Relaxed structures: Fm-3m Cu(110) on I23 Bi12SiO20(110)

8 cells of Cu(110) on 1 of Bi12SiO20(110), with [1-12] along [1-1-1]; the film is strained by −0.2% and −0.2% in the plane and +0.4% along its normal. The learned potential PET-MAD placed the film on the substrate, for up to three pairs of terminations. DFT then relaxed up to 6 Å on each side of the interface, with the rest of the substrate held and the rest of the film rigid, and the same atoms of each slab alone.

The strained slab of Fm-3m Cu(110) alone (Cu80), relaxed in r2SCAN+rVV10:
80
Lattice="8.7209 0 0 -2.907 8.2222 0 0 0 25.6" pbc="T T F"
Cu 0.858 1.248 7.227
Cu 5.218 1.249 7.227
Cu 2.311 3.304 7.227
Cu 6.67 3.305 7.227
Cu -0.597 5.36 7.227
Cu 3.766 5.359 7.227
Cu 0.857 7.416 7.227
Cu 5.219 7.415 7.227
Cu 3.038 1.249 8.361
Cu 7.398 1.249 8.361
Cu 0.13 3.305 8.361
Cu 4.491 3.304 8.361
Cu 1.584 5.36 8.36
Cu 5.945 5.36 8.362
Cu -1.322 7.416 8.362
Cu 3.038 7.415 8.36
Cu 0.858 1.249 9.68
Cu 5.218 1.249 9.68
Cu 2.311 3.305 9.68
Cu 6.672 3.304 9.68
Cu -0.595 5.36 9.68
Cu 3.764 5.36 9.68
Cu 0.858 7.415 9.68
Cu 5.218 7.416 9.68
Cu 3.038 1.249 10.916
Cu 7.398 1.249 10.916
Cu 0.131 3.304 10.916
Cu 4.491 3.304 10.916
Cu 1.584 5.36 10.916
Cu 5.945 5.36 10.916
Cu -1.322 7.415 10.916
Cu 3.038 7.415 10.916
Cu 0.858 1.248 12.169
Cu 5.218 1.248 12.169
Cu 2.311 3.304 12.169
Cu 6.671 3.304 12.169
Cu -0.596 5.359 12.169
Cu 3.765 5.359 12.169
Cu 0.858 7.415 12.169
Cu 5.218 7.415 12.169
Cu 3.038 1.248 13.425
Cu 7.398 1.248 13.425
Cu 0.131 3.303 13.425
Cu 4.491 3.303 13.425
Cu 1.584 5.359 13.425
Cu 5.944 5.359 13.425
Cu -1.323 7.415 13.425
Cu 3.037 7.415 13.425
Cu 0.857 1.248 14.665
Cu 5.218 1.248 14.665
Cu 2.311 3.304 14.665
Cu 6.671 3.304 14.665
Cu -0.596 5.359 14.665
Cu 3.764 5.359 14.665
Cu 0.858 7.415 14.665
Cu 5.218 7.415 14.665
Cu 3.039 1.251 15.904
Cu 7.4 1.251 15.904
Cu 0.132 3.306 15.904
Cu 4.493 3.306 15.904
Cu 1.586 5.362 15.904
Cu 5.946 5.362 15.904
Cu -1.321 7.418 15.904
Cu 3.039 7.418 15.904
Cu 0.857 1.249 17.202
Cu 5.218 1.249 17.202
Cu 2.311 3.304 17.202
Cu 6.671 3.304 17.202
Cu -0.596 5.36 17.202
Cu 3.764 5.36 17.202
Cu 0.857 7.415 17.202
Cu 5.218 7.415 17.202
Cu 3.037 1.248 18.343
Cu 7.397 1.248 18.343
Cu 0.13 3.304 18.343
Cu 4.49 3.304 18.343
Cu 1.583 5.359 18.343
Cu 5.944 5.359 18.343
Cu -1.324 7.415 18.343
Cu 3.036 7.415 18.343
